Relaxed surfaces of Pb2ZrTiO6 (I4mm)

Miller indices refer to the conventional cell with roughly a = 5.7 Å, c = 8.5 Å. A slab's termination, or an adsorbate's site, needn't be the most stable one. Unless it was free, the lattice is the bulk crystal's, which may come from another functional.

A (100) slab (24 O, 8 Pb, 4 Ti and 4 Zr atoms), relaxed in r2SCAN with the first 16 atoms held:
40
Lattice="5.6786 0 0 0 8.4276 0 0 0 26.4401" pbc="T T F"
Pb 0 0.004 11.8
Ti 2.839 1.864 11.8
O 2.839 3.67 11.8
Pb 0 4.217 11.8
Zr 2.839 6.101 11.8
O 2.839 8.032 11.8
O 1.461 1.545 13.179
O 4.218 1.545 13.179
O 1.378 5.759 13.261
O 4.3 5.759 13.261
Pb 2.839 0.004 14.64
Zr 0 1.887 14.64
O 0 3.819 14.64
Pb 2.839 4.217 14.64
Ti 0 6.078 14.64
O 0 7.884 14.64
Pb 2.121 3.328 6.905
O 1.007 1.566 7.481
O 3.702 2.233 7.871
O 0.302 4.139 8.456
O 0.172 7.493 8.503
Pb 2.422 0.21 8.786
Zr 5.404 2.229 8.88
Ti 0.016 5.91 9.201
O 1.383 1.554 10.332
O 4.254 5.754 10.295
O 4.288 1.571 10.499
O 1.294 5.846 10.467
O 1.449 5.785 15.941
O 4.133 1.632 15.973
O 1.414 1.54 16.145
O 4.223 5.768 16.108
Ti 2.855 1.696 17.239
Zr 2.565 6.443 17.56
Pb 5.261 4.424 17.655
O 3.012 3.279 17.937
O 3.142 8.353 17.984
O 0.863 6.447 18.569
O 3.846 5.779 18.959
Pb 4.96 7.541 19.535
